Relaxed point defects in MoBe3N4 (Pmn21)

Each is one defect in a periodic cell, named by the atoms that it adds and removes. Nearby atoms may have rearranged, and its site needn't be the most stable one. Unless it was free, the lattice is the bulk crystal's, which may come from another functional.

One interstitial N atom (Be48Mo16N65, charge -1), loosely relaxed in r2SCAN:
129
Lattice="-5.9087 0 9.3693 5.9087 0 9.3693 -5.9087 10.2035 0" pbc="T T T"
N -1.411 1.707 1.748
N -2.937 4.102 1.712
N -4.503 6.843 1.747
N -5.92 9.372 1.792
Mo -2.906 5.905 2.168
Be 0.008 0.913 2.332
Be -1.477 3.345 2.336
Be -4.427 8.49 2.268
N -2.777 5.831 3.948
N -5.965 6.021 4
N -4.382 8.52 4.01
N 0.01 0.911 4.095
N -1.502 3.332 4.087
N -4.371 3.385 4.087
N -7.435 8.474 4.096
N -2.95 0.837 4.179
Be -4.432 6.82 4.209
Mo 0.022 4.24 4.644
Be -1.449 1.714 4.683
Be 1.483 1.718 4.677
Be -2.918 4.134 4.669
Be -1.434 6.811 4.667
Be -2.963 9.243 4.691
Mo -5.902 9.349 4.658
N -4.104 6.567 5.725
N -4.486 1.727 6.436
N -1.406 1.708 6.438
N 1.433 1.717 6.438
N -2.909 4.088 6.432
N -7.363 6.827 6.443
N -1.356 6.828 6.422
N -8.861 9.278 6.443
N 0.022 4.246 6.497
N -5.901 4.299 6.526
N -2.981 9.258 6.456
N -5.911 9.391 6.52
Mo -2.921 5.906 6.914
N -4.681 6.946 6.913
Mo -2.95 0.845 6.991
Mo 2.961 0.832 6.994
Be 0.004 0.921 7.032
Be -4.387 3.374 7.022
Be -1.478 3.35 7.015
Be 1.498 3.359 7.012
Be 0.012 6.025 7.02
Be -1.488 8.44 7.01
Be -7.39 8.477 7.027
Be -6.008 5.998 7.167
Be -4.478 8.567 7.154
N -2.946 0.836 8.845
N 2.96 0.833 8.849
N -5.9 0.924 8.775
N 0.001 0.935 8.796
N -7.432 3.346 8.77
N -4.361 3.366 8.786
N -1.528 3.365 8.778
N 1.54 3.351 8.76
N -0.002 6.022 8.775
N -10.283 8.467 8.767
N -7.435 8.468 8.777
N -1.541 8.474 8.768
N -8.869 5.93 8.888
N -2.977 5.943 8.912
N -5.953 5.991 8.889
N -4.39 8.528 8.892
Be -2.951 4.234 9.347
Mo 0.005 4.245 9.312
Be -1.527 6.801 9.333
Mo -0.006 9.354 9.312
Be -4.427 1.73 9.358
Be -1.468 1.741 9.367
Be 1.472 1.726 9.363
Be 4.447 1.718 9.356
Be 2.962 4.126 9.351
Mo -5.904 4.225 9.366
Be -7.369 6.848 9.381
Be -4.389 6.797 9.368
Be 1.445 6.833 9.368
Be -8.858 9.269 9.351
Be -2.943 9.286 9.394
Mo -5.926 9.382 9.388
N -4.477 1.718 11.124
N -1.419 1.731 11.131
N 1.425 1.718 11.126
N -2.943 4.163 11.141
N -1.429 6.847 11.104
N -7.287 6.861 11.103
N -8.852 9.281 11.107
N -2.947 9.282 11.149
N -5.895 4.24 11.224
N 0.01 4.252 11.164
N -4.487 6.842 11.155
N -5.916 9.38 11.245
Be -0.02 6.022 11.631
Mo -2.947 0.839 11.686
Mo 2.961 0.845 11.694
Be 0.003 0.933 11.726
Be -4.402 3.362 11.71
Be -1.47 3.376 11.705
Be 1.499 3.365 11.691
Mo -2.949 5.943 11.654
Be -5.895 6.03 11.711
Be -7.393 8.467 11.719
Be -4.426 8.473 11.72
Be -1.48 8.47 11.698
N -2.941 0.828 13.542
N 0.009 0.928 13.479
N -4.35 3.354 13.471
N -1.494 3.374 13.48
N -2.947 5.935 13.519
N -5.872 6.012 13.466
N -7.446 8.458 13.473
N -4.371 8.472 13.481
Be -2.932 4.18 14.046
Mo 0.022 4.299 14.03
Be -4.416 6.818 14.041
Be -1.484 6.824 14.036
Mo -5.91 9.355 14.023
Be -1.453 1.737 14.052
Be 1.47 1.739 14.054
Be -2.952 9.274 14.058
N -1.415 1.725 15.805
N -2.944 4.174 15.81
N -4.469 6.828 15.807
N -5.908 9.367 15.873
Be 0.007 0.931 16.389
Be -1.468 3.369 16.386
Mo -2.961 5.936 16.39
Be -4.417 8.469 16.385

One interstitial N atom (Be48Mo16N65, charge -3), loosely relaxed in r2SCAN:
129
Lattice="-5.9087 0 9.3693 5.9087 0 9.3693 -5.9087 10.2035 0" pbc="T T T"
N -2.937 4.082 1.723
N -4.569 6.898 1.704
N -1.419 1.717 1.765
N -5.929 9.376 1.831
Mo -2.901 5.986 1.992
Be -0.004 0.922 2.353
Be -1.54 3.392 2.366
Be -4.438 8.426 2.358
N -2.536 6.208 3.644
N 0.001 0.929 4.105
N -4.404 3.207 4.065
N -1.551 3.369 4.132
N -6.049 6.082 4.075
N -7.459 8.48 4.104
N -4.396 8.457 4.126
N -2.954 0.817 4.185
Mo -0.011 4.271 4.644
Be -1.376 6.874 4.617
Be -1.463 1.732 4.701
Be 1.462 1.74 4.683
Be -2.963 9.252 4.687
Mo -5.921 9.36 4.665
Be -3.072 3.984 4.882
Be -4.654 6.793 4.856
N -3.712 5.476 5.006
N -1.472 6.811 6.346
N 1.422 1.729 6.441
N -8.886 9.279 6.446
N -2.968 9.282 6.442
N -4.519 1.666 6.463
N -1.406 1.69 6.455
N -0.006 4.249 6.498
N -5.885 4.262 6.526
N -7.4 6.841 6.456
N -5.927 9.4 6.515
N -2.927 3.932 6.634
N -4.653 6.974 6.606
Mo -3.092 5.863 6.776
Mo -2.958 0.837 7.015
Mo 2.959 0.843 6.993
Be 0.002 0.923 7.035
Be 1.48 3.373 7.022
Be -0.083 6.034 6.999
Be -1.525 8.401 7.002
Be -7.414 8.488 7.019
Be -4.406 3.305 7.091
Be -1.477 3.333 7.087
Be -5.955 6.063 7.07
Be -4.453 8.508 7.084
N -7.448 8.513 8.737
N 2.958 0.833 8.847
N -5.923 0.904 8.799
N 0.004 0.937 8.79
N -7.44 3.341 8.769
N -4.4 3.329 8.842
N 1.526 3.352 8.766
N -5.913 6 8.785
N -0.048 6.024 8.752
N -10.304 8.486 8.766
N -4.383 8.51 8.828
N -1.558 8.454 8.765
N -2.956 0.836 8.872
N -1.501 3.348 8.852
N -8.887 5.946 8.889
N -3.004 5.888 8.858
Be -2.968 4.233 9.344
Be -4.388 6.774 9.322
Be -1.582 6.76 9.29
Be -7.295 6.893 9.332
Mo -0.031 9.338 9.347
Be -4.451 1.713 9.396
Be -1.463 1.733 9.403
Be 1.466 1.73 9.362
Be 4.439 1.724 9.374
Be 2.949 4.078 9.397
Mo -5.921 4.245 9.356
Mo 0.008 4.266 9.359
Be 1.371 6.854 9.379
Be -8.873 9.265 9.369
Be -2.954 9.273 9.379
Mo -5.915 9.378 9.356
N -7.179 6.948 10.963
N -4.492 1.715 11.145
N 1.427 1.704 11.108
N -1.448 6.848 11.106
N -4.467 6.86 11.116
N -8.867 9.276 11.128
N -2.945 9.285 11.13
N -1.416 1.729 11.156
N -2.946 4.142 11.156
N -5.91 4.261 11.208
N 0.023 4.275 11.207
N -5.886 9.412 11.203
Mo -2.961 5.934 11.64
Mo -2.953 0.833 11.696
Mo 2.957 0.843 11.697
Be 0.007 0.933 11.722
Be -4.419 3.371 11.718
Be 1.554 3.363 11.717
Be -5.912 6.099 11.675
Be 0.003 6.1 11.717
Be -7.357 8.459 11.672
Be -4.415 8.476 11.707
Be -1.496 8.464 11.711
Be -1.46 3.389 11.755
N -5.843 6.041 13.443
N -7.416 8.541 13.436
N -2.961 0.843 13.547
N -0.015 0.916 13.474
N -4.38 3.367 13.48
N -1.466 3.41 13.514
N -2.98 5.941 13.515
N -4.364 8.473 13.461
Be -2.919 4.194 14.045
Mo 0.125 4.323 14.038
Be -4.418 6.821 14.036
Be -1.541 6.818 14.038
Mo -5.894 9.365 14.037
Be 1.437 1.679 14.066
Be -1.441 1.776 14.055
Be -2.959 9.277 14.054
N -1.417 1.729 15.811
N -2.953 4.175 15.821
N -4.513 6.83 15.815
N -5.935 9.346 15.891
Be -0.019 0.892 16.413
Be -1.47 3.38 16.385
Mo -2.994 5.94 16.404
Be -4.451 8.469 16.393

One interstitial N atom (Be48Mo16N65, charge +2, atomic moments summing to 0.8 μB), loosely relaxed in r2SCAN:
129
Lattice="-5.9087 0 9.3693 5.9087 0 9.3693 -5.9087 10.2035 0" pbc="T T T"
N -1.41 1.737 1.745
N -2.925 4.189 1.748
N -4.466 6.849 1.752
N -5.897 9.373 1.817
Be 0.012 0.934 2.336
Be -1.468 3.365 2.338
Mo -2.935 5.958 2.328
Be -4.408 8.492 2.338
N 0.012 0.924 4.095
N -4.28 3.324 4.072
N -1.497 3.364 4.086
N -5.897 6.101 4.128
N -7.429 8.481 4.094
N -4.364 8.482 4.094
N -2.931 0.826 4.167
N -2.936 5.943 4.176
Be -1.446 1.722 4.677
Be 1.47 1.722 4.677
Be -2.898 4.166 4.681
Mo 0.013 4.265 4.658
Be -1.442 6.847 4.68
Be -4.407 6.858 4.693
Be -2.943 9.276 4.676
Mo -5.897 9.364 4.654
N -5.311 4.196 6.227
N -1.398 1.727 6.45
N 1.421 1.727 6.45
N -4.445 1.75 6.438
N -7.325 6.845 6.438
N -4.468 6.846 6.439
N -8.856 9.27 6.44
N -2.937 9.269 6.44
N -2.796 4.181 6.454
N 0.011 4.268 6.513
N -1.399 6.842 6.454
N -5.897 9.361 6.513
Mo -2.922 0.827 6.995
Mo 2.944 0.827 6.995
Be 0.012 0.911 7.03
Be -1.397 3.371 7.027
Be 1.421 3.371 7.027
Mo -2.911 5.954 7.003
Be 0.012 6.01 7.03
Be -7.406 8.514 7.023
Be -4.387 8.514 7.022
Be -1.463 8.492 7.029
Be -4.099 3.297 7.081
Be -5.897 6.502 7.178
N -2.939 0.846 8.844
N 2.961 0.846 8.844
N -5.897 0.946 8.778
N 0.012 0.922 8.79
N -7.431 3.399 8.761
N -4.361 3.4 8.762
N -1.489 3.387 8.828
N 1.513 3.387 8.827
N -8.863 5.949 8.844
N -2.932 5.949 8.845
N -5.897 6.033 8.77
N 0.012 6.002 8.819
N -10.278 8.478 8.783
N -7.428 8.471 8.782
N -4.366 8.472 8.781
N -1.515 8.478 8.783
Mo -5.897 9.363 9.349
Mo 0.012 9.376 9.336
Be -4.432 1.73 9.364
Be -1.45 1.712 9.368
Be 1.473 1.712 9.368
Be 4.456 1.73 9.364
Be -2.942 4.2 9.379
Be 2.966 4.2 9.379
Mo -5.897 4.27 9.354
Mo 0.012 4.266 9.414
Be -7.386 6.847 9.382
Be -4.408 6.847 9.382
Be -1.465 6.852 9.37
Be 1.489 6.852 9.37
Be -8.854 9.275 9.368
Be -2.939 9.275 9.368
N -4.475 1.737 11.115
N -1.416 1.719 11.118
N 1.44 1.72 11.118
N -2.96 4.188 11.117
N -7.323 6.836 11.126
N -4.471 6.836 11.126
N -1.419 6.849 11.121
N -8.85 9.278 11.122
N -2.943 9.278 11.122
N -5.897 4.275 11.192
N -5.897 9.367 11.197
N 0.012 4.272 11.361
Mo -2.954 0.834 11.685
Mo 2.977 0.833 11.685
Be 0.012 0.927 11.713
Be -1.59 3.316 11.666
Be 1.613 3.316 11.666
Be -4.417 3.365 11.707
Mo -2.95 5.958 11.697
Be -5.897 6.05 11.726
Be 0.012 6.155 11.672
Be -7.381 8.486 11.716
Be -4.412 8.486 11.716
Be -1.476 8.492 11.707
N -1.605 3.323 13.44
Mo 0.012 4.276 13.446
N -2.956 0.825 13.535
N 0.012 0.936 13.472
N -4.388 3.364 13.454
N -2.949 5.943 13.545
N -5.896 6.035 13.47
N -7.425 8.478 13.471
N -4.369 8.478 13.47
Be -1.471 1.715 14.041
Be 1.494 1.716 14.042
Be -2.987 4.165 14.05
Be -4.442 6.847 14.049
Be -2.943 9.276 14.046
Mo -5.896 9.372 14.029
Be -1.478 6.858 14.062
N -0.574 4.19 15.594
N -1.441 1.749 15.807
N -3.088 4.181 15.823
N -4.486 6.842 15.823
N -5.897 9.39 15.884
Be 0.012 0.962 16.398
Be -1.786 3.297 16.449
Mo -2.974 5.953 16.372
Be -4.422 8.492 16.398

One interstitial Be atom (Be49Mo16N64, charge +2), loosely relaxed in r2SCAN:
129
Lattice="-5.9087 0 9.3693 5.9087 0 9.3693 -5.9087 10.2035 0" pbc="T T T"
N -1.433 1.74 1.744
N -2.957 4.18 1.747
N -4.48 6.834 1.746
N -5.91 9.384 1.867
Be 0 0.98 2.3
Be -1.496 3.372 2.343
Mo -2.951 5.942 2.298
Be -4.399 8.475 2.3
N 0 1.003 4.083
N -4.383 3.375 4.094
N -1.541 3.385 4.095
N -5.909 6.048 4.102
N -7.453 8.473 4.08
N -4.363 8.473 4.08
N -2.956 0.842 4.163
N -2.952 5.938 4.164
Mo -5.905 9.424 4.462
Mo 0.002 4.262 4.646
Be -4.389 6.809 4.572
Be -1.492 1.756 4.673
Be 1.492 1.756 4.673
Be -2.953 4.183 4.672
Be -1.463 6.83 4.666
Be -2.939 9.286 4.675
Be -5.91 7.594 6.123
N -4.488 1.731 6.435
N -1.42 1.728 6.428
N 1.421 1.729 6.428
N -2.955 4.186 6.446
N -7.273 6.846 6.436
N -4.545 6.846 6.434
N -1.428 6.822 6.441
N -5.908 9.216 6.382
N -8.888 9.278 6.435
N -2.929 9.279 6.436
N -5.909 4.235 6.512
N 0.001 4.264 6.501
Mo -2.963 0.852 6.992
Mo 2.961 0.852 6.996
Be 0.001 1.006 7.027
Be -4.43 3.357 7.032
Be -1.471 3.372 7.019
Be 1.473 3.372 7.019
Mo -2.949 5.942 6.987
Be 0 6.01 7.025
Be -1.464 8.481 7.025
Be -5.909 5.828 7.131
Be -7.518 8.539 7.087
Be -4.3 8.54 7.085
N -2.953 0.838 8.84
N 2.952 0.838 8.842
N -5.908 0.916 8.791
N 0 0.905 8.754
N -7.44 3.364 8.782
N -4.378 3.364 8.782
N -1.526 3.367 8.773
N 1.526 3.368 8.773
N -8.868 5.937 8.822
N -2.951 5.937 8.824
N -5.909 6 8.809
N 0 6.024 8.778
N -10.295 8.479 8.789
N -7.445 8.478 8.783
N -4.373 8.477 8.782
N -1.522 8.478 8.789
Mo 0.001 4.256 9.341
Be -4.431 1.725 9.361
Be -1.47 1.73 9.36
Be 1.469 1.73 9.359
Be 4.431 1.726 9.361
Mo -5.91 4.227 9.372
Be -2.952 4.152 9.36
Be 2.953 4.152 9.36
Be -7.367 6.834 9.367
Be -4.452 6.834 9.367
Be -1.458 6.835 9.351
Be 1.458 6.835 9.352
Be -8.87 9.28 9.376
Be -2.948 9.28 9.375
Mo -5.909 9.361 9.356
Mo 0 9.365 9.359
N -4.475 1.74 11.114
N -1.421 1.733 11.116
N 1.419 1.734 11.115
N -2.951 4.18 11.116
N -7.332 6.831 11.114
N -4.486 6.832 11.114
N -1.429 6.832 11.115
N -8.858 9.284 11.123
N -2.959 9.283 11.122
N -5.909 4.255 11.216
N -0.001 4.274 11.196
N -5.909 9.37 11.196
Mo -2.949 0.85 11.676
Be 0 0.94 11.714
Mo 2.944 0.851 11.681
Be -4.412 3.372 11.712
Be -1.481 3.373 11.694
Be 1.481 3.374 11.694
Mo -2.961 5.942 11.667
Be -5.909 6.034 11.711
Be 0 6.031 11.688
Be -7.4 8.473 11.708
Be -4.417 8.473 11.707
Be -1.51 8.474 11.669
N -2.952 0.843 13.533
N 0 0.926 13.469
N -4.367 3.385 13.464
N -1.527 3.375 13.463
N -2.957 5.938 13.533
N -5.909 6.03 13.467
N -7.439 8.469 13.462
N -4.378 8.469 13.462
Be -1.52 6.809 13.939
Be -1.464 1.727 14.042
Be 1.465 1.725 14.042
Be -2.956 4.183 14.041
Mo 0 4.254 14.009
Be -4.446 6.83 14.035
Be -2.97 9.287 14.044
Mo -5.91 9.356 14.019
N -1.422 1.731 15.805
N -2.954 4.188 15.816
N -4.479 6.82 15.811
N -5.908 9.361 15.875
Be 0 0.918 16.392
Be -1.479 3.358 16.4
Mo -2.954 5.943 16.356
Be -4.444 8.48 16.394

One interstitial Be atom (Be49Mo16N64, charge +1, atomic moments summing to 0.9 μB), loosely relaxed in r2SCAN:
129
Lattice="-5.9087 0 9.3693 5.9087 0 9.3693 -5.9087 10.2035 0" pbc="T T T"
N -1.433 1.739 1.748
N -2.955 4.18 1.746
N -4.477 6.821 1.735
N -5.909 9.365 1.899
Be -1.494 3.367 2.346
Mo -2.947 5.938 2.304
Be -4.372 8.455 2.31
Be 0 0.998 2.356
N 0 1.012 4.094
N -4.381 3.38 4.094
N -1.544 3.381 4.098
N -5.909 6.043 4.086
N -4.297 8.45 4.063
N -2.964 0.843 4.164
N -2.949 5.929 4.168
Mo -5.909 9.336 4.36
Mo -0.001 4.251 4.645
Be -4.39 6.82 4.585
Be -1.453 1.731 4.674
Be 1.453 1.731 4.674
Be -2.952 4.178 4.673
Be -1.46 6.828 4.666
Be -2.937 9.281 4.68
Be -5.909 7.682 6.153
N -4.493 1.743 6.437
N -1.421 1.718 6.44
N 1.421 1.718 6.44
N -2.956 4.191 6.449
N -1.429 6.826 6.443
N -7.267 6.867 6.428
N -4.551 6.867 6.428
N -8.897 9.282 6.447
N -5.909 9.275 6.437
N -2.92 9.282 6.447
N -5.909 4.253 6.513
N 0 4.259 6.504
Mo -2.963 0.857 6.989
Be 0 0.851 6.959
Mo 2.964 0.857 6.989
Be -4.435 3.367 7.027
Be -1.467 3.36 7.019
Be 1.468 3.36 7.02
Mo -2.97 5.956 6.972
Be 0 6.009 7.022
Be -1.461 8.486 7.028
Be -5.909 5.853 7.115
Be -7.506 8.571 7.086
Be -4.311 8.57 7.086
N -2.956 0.844 8.844
N 2.954 0.843 8.844
N -5.909 0.914 8.799
N 0 0.902 8.761
N -7.438 3.365 8.782
N -4.379 3.365 8.782
N -1.529 3.366 8.774
N 1.529 3.367 8.774
N -8.864 5.939 8.814
N -2.954 5.94 8.814
N -5.909 6.008 8.803
N 0 6.023 8.773
N -10.3 8.48 8.796
N -7.455 8.477 8.787
N -4.363 8.477 8.787
N -1.518 8.48 8.796
Mo -0.001 4.256 9.334
Be -1.462 6.831 9.347
Be 1.462 6.831 9.347
Mo -5.91 9.362 9.343
Be -4.43 1.725 9.368
Be -1.472 1.725 9.354
Be 1.472 1.724 9.355
Be 4.43 1.725 9.368
Mo -5.908 4.237 9.368
Be -2.955 4.16 9.355
Be 2.954 4.159 9.355
Be -7.372 6.838 9.363
Be -4.445 6.837 9.363
Be -8.869 9.288 9.375
Be -2.949 9.288 9.374
Mo 0 9.365 9.387
N -4.476 1.739 11.118
N -1.418 1.737 11.115
N 1.419 1.737 11.115
N -2.953 4.18 11.115
N -7.331 6.83 11.116
N -4.486 6.83 11.116
N -1.431 6.822 11.105
N -8.851 9.283 11.118
N -2.966 9.283 11.118
N -5.909 4.254 11.212
N 0 4.267 11.189
N -5.909 9.372 11.191
Mo -2.947 0.847 11.681
Mo 2.949 0.847 11.681
Be 0 0.94 11.709
Be -4.414 3.367 11.716
Be -1.48 3.372 11.693
Be 1.481 3.372 11.693
Mo -2.96 5.938 11.673
Be -5.909 6.031 11.712
Be 0 6.029 11.681
Be -7.394 8.476 11.705
Be -4.423 8.476 11.705
Be -1.537 8.456 11.68
N -1.612 8.45 13.432
N -2.945 0.843 13.533
N 0 0.934 13.465
N -4.365 3.382 13.467
N -1.527 3.38 13.463
N -2.96 5.929 13.537
N -5.909 6.025 13.47
N -7.427 8.467 13.462
N -4.391 8.467 13.462
Be -1.465 1.731 14.042
Be 1.464 1.731 14.042
Be -2.957 4.178 14.043
Mo 0 4.268 14.008
Be -4.449 6.828 14.035
Be -1.518 6.82 13.954
Be -2.973 9.281 14.049
Mo -5.909 9.368 14.021
N -1.415 1.743 15.806
N -2.953 4.191 15.819
N -4.48 6.826 15.813
N -5.909 9.366 15.88
Mo -2.941 5.956 16.342
Be 0 0.921 16.394
Be -1.474 3.367 16.396
Be -4.447 8.486 16.397

One interstitial Mo atom (Be48Mo17N64, charge +6), loosely relaxed in r2SCAN:
129
Lattice="-5.9087 0 9.3693 5.9087 0 9.3693 -5.9087 10.2035 0" pbc="T T T"
Be -4.345 8.451 1.511
N -1.468 1.781 1.726
N -5.908 9.287 1.663
N -2.958 4.123 1.754
N -4.472 6.817 1.852
Mo -2.871 5.887 2.235
Be -0.001 1.4 2.276
Be -1.515 3.391 2.371
Mo -5.909 9.458 3.542
Be -4.411 6.877 3.757
N 0 1.003 3.984
N -4.41 3.383 4.126
N -1.544 3.375 4.118
N -2.951 5.949 4.083
N -5.908 6.118 4.068
N -2.952 0.823 4.206
N -7.338 8.505 4.244
N -4.48 8.503 4.243
Be -1.493 1.737 4.699
Be 1.493 1.737 4.699
Be -2.96 4.186 4.668
Mo 0 4.252 4.668
Be -1.474 6.815 4.668
Be -2.977 9.304 4.762
Mo -5.908 7.784 5.726
N -1.403 1.701 6.44
N 1.403 1.7 6.439
N -4.482 1.746 6.459
N -2.942 4.187 6.455
N -5.909 4.28 6.524
N 0 4.255 6.531
N -1.434 6.802 6.486
N -8.887 9.262 6.517
N -2.93 9.262 6.517
N -7.286 6.885 6.631
N -4.531 6.885 6.634
N -5.908 9.309 6.653
Mo -2.949 0.864 7.012
Mo 2.95 0.864 7.012
Be -1.443 3.344 7.032
Be 1.443 3.343 7.032
Be -4.435 3.372 7.046
Mo -2.931 5.907 7.039
Be 0 5.972 7.042
Be -1.541 8.43 7.035
Be 0 0.908 7.054
Be -5.91 5.834 7.223
Be -7.587 8.541 7.27
Be -4.23 8.543 7.271
N 0 0.909 8.828
N -5.909 0.993 8.842
N -1.524 3.344 8.788
N 1.524 3.344 8.788
N -7.437 3.379 8.779
N -4.381 3.379 8.78
N 0 6.017 8.814
N -2.94 0.851 8.857
N 2.939 0.852 8.856
N -8.889 5.901 8.885
N -2.929 5.901 8.887
N -5.909 6.001 8.863
N -7.441 8.475 8.896
N -4.377 8.475 8.897
Mo -0.002 9.39 8.942
N -10.213 8.442 8.963
N -1.605 8.442 8.961
Mo 0 4.223 9.345
Be -1.459 6.74 9.343
Be 1.46 6.74 9.335
Be -1.461 1.722 9.396
Be 1.461 1.722 9.396
Be -4.391 1.76 9.368
Be 4.39 1.761 9.368
Be -2.955 4.114 9.373
Be 2.955 4.114 9.373
Mo -5.909 4.221 9.402
Be -7.333 6.838 9.411
Be -4.484 6.838 9.411
Be -8.79 9.359 9.394
Mo -5.909 9.383 9.44
Be -3.027 9.359 9.395
Be -1.563 8.452 10.888
N -4.442 1.781 11.096
N -2.951 4.124 11.124
N -7.289 6.841 11.143
N -4.529 6.841 11.143
N -8.835 9.297 11.14
N -2.982 9.295 11.14
N -1.415 1.715 11.174
N 1.414 1.714 11.174
N -5.909 4.247 11.249
N 0 4.254 11.207
N -1.435 6.816 11.221
N -5.91 9.376 11.281
Mo -3.038 5.887 11.606
Be 0.001 5.95 11.597
Mo -2.949 0.853 11.72
Mo 2.948 0.853 11.72
Be -4.393 3.39 11.74
Be -1.468 3.361 11.719
Be 1.468 3.361 11.718
Be -5.909 6.019 11.75
Be -0.001 0.905 11.766
Be -7.386 8.478 11.759
Be -4.432 8.478 11.76
Be -1.495 6.877 13.126
N -4.365 3.376 13.487
N -1.499 3.382 13.496
N -2.957 5.95 13.453
N -5.909 6.026 13.504
N -2.958 0.822 13.575
N 0 0.875 13.56
N -7.437 8.485 13.551
N -4.38 8.485 13.55
Be -2.949 4.183 14.037
Mo 0 4.298 14.032
Be -4.435 6.816 14.037
Be -1.479 1.725 14.08
Be 1.479 1.726 14.08
Mo -5.909 9.342 14.132
Be -2.933 9.305 14.132
N -1.426 1.746 15.827
N -2.966 4.185 15.824
N -4.475 6.802 15.855
N -5.909 9.329 16.112
Be 0 1.013 16.381
Be -1.473 3.372 16.415
Mo -2.977 5.906 16.406
Be -4.367 8.43 16.404

One interstitial Mo atom (Be48Mo17N64, charge +5, atomic moments summing to 0.9 μB), loosely relaxed in r2SCAN:
129
Lattice="-5.9087 0 9.3693 5.9087 0 9.3693 -5.9087 10.2035 0" pbc="T T T"
Be -4.344 8.45 1.522
N -1.464 1.778 1.727
N -5.909 9.285 1.662
N -2.955 4.118 1.757
N -4.474 6.818 1.852
Mo -2.871 5.888 2.226
Be 0 1.38 2.275
Be -1.511 3.391 2.373
Mo -5.909 9.458 3.553
Be -4.4 6.873 3.771
N 0 1.001 3.995
N -4.411 3.384 4.124
N -1.544 3.373 4.12
N -2.943 5.944 4.075
N -5.908 6.115 4.055
N -2.955 0.824 4.204
N -7.374 8.504 4.237
N -4.444 8.503 4.237
Be -1.493 1.737 4.702
Be 1.492 1.737 4.702
Be -2.962 4.184 4.675
Mo -0.001 4.254 4.672
Be -1.478 6.818 4.682
Be -2.973 9.296 4.755
Mo -5.908 7.845 5.663
N -1.403 1.702 6.441
N 1.404 1.702 6.441
N -2.952 4.184 6.45
N -4.483 1.743 6.458
N -5.909 4.275 6.521
N 0 4.256 6.531
N -1.441 6.813 6.49
N -8.89 9.264 6.517
N -2.928 9.264 6.517
N -7.292 6.851 6.65
N -4.525 6.852 6.651
N -5.908 9.317 6.664
Mo -2.95 0.861 7.012
Mo 2.951 0.861 7.011
Be -4.432 3.375 7.042
Be -1.456 3.352 7.028
Be 1.456 3.352 7.028
Mo -2.953 5.911 7.044
Be 0 5.988 7.036
Be -1.536 8.431 7.033
Be 0 0.908 7.06
Be -5.908 5.866 7.216
Be -7.593 8.5 7.258
Be -4.224 8.501 7.258
N 0 0.917 8.83
N -5.909 0.993 8.839
N -1.526 3.346 8.787
N 1.526 3.346 8.787
N -7.439 3.379 8.779
N -4.378 3.38 8.779
N 0 6.02 8.813
N -2.941 0.851 8.858
N 2.94 0.852 8.857
N -8.879 5.906 8.912
N -2.94 5.906 8.912
N -5.909 5.992 8.877
N -7.443 8.472 8.893
N -4.374 8.473 8.893
N -10.214 8.443 8.963
N -1.603 8.442 8.962
Mo 0 9.392 8.972
Mo 0 4.227 9.338
Be -1.468 6.736 9.336
Be 1.468 6.736 9.335
Be -1.461 1.725 9.394
Be 1.461 1.724 9.393
Be -4.39 1.765 9.366
Be 4.39 1.765 9.366
Be -2.955 4.128 9.371
Be 2.955 4.128 9.371
Mo -5.909 4.221 9.403
Be -7.35 6.826 9.408
Be -4.468 6.825 9.408
Be -8.788 9.357 9.39
Mo -5.909 9.381 9.422
Be -3.029 9.357 9.39
Be -1.565 8.45 10.893
N -4.445 1.779 11.097
N -2.954 4.119 11.126
N -7.285 6.844 11.149
N -4.533 6.844 11.149
N -8.831 9.297 11.136
N -2.986 9.296 11.136
N -1.416 1.716 11.172
N 1.416 1.715 11.172
N 0 4.253 11.199
N -1.434 6.817 11.221
N -5.909 4.249 11.255
N -5.909 9.376 11.267
Mo -3.038 5.888 11.596
Be 0 5.952 11.603
Mo -2.951 0.852 11.718
Mo 2.951 0.851 11.718
Be -4.397 3.391 11.742
Be -1.469 3.364 11.72
Be 1.469 3.363 11.719
Be 0 0.903 11.76
Be -5.909 6.019 11.755
Be -7.379 8.479 11.756
Be -4.439 8.478 11.757
Be -1.509 6.873 13.141
N -2.967 5.944 13.444
N -4.365 3.374 13.489
N -1.498 3.384 13.493
N -5.909 6.028 13.512
N -7.43 8.488 13.545
N -4.388 8.488 13.544
N -2.955 0.825 13.573
N 0 0.878 13.552
Be -2.947 4.184 14.044
Mo 0 4.303 14.036
Be -1.475 1.73 14.078
Be 1.474 1.729 14.078
Be -4.431 6.818 14.051
Mo -5.909 9.345 14.139
Be -2.936 9.295 14.124
N -1.425 1.743 15.827
N -2.956 4.184 15.819
N -4.468 6.813 15.859
N -5.91 9.335 16.111
Be 0 1.005 16.386
Be -1.476 3.376 16.411
Mo -2.956 5.911 16.413
Be -4.373 8.431 16.402
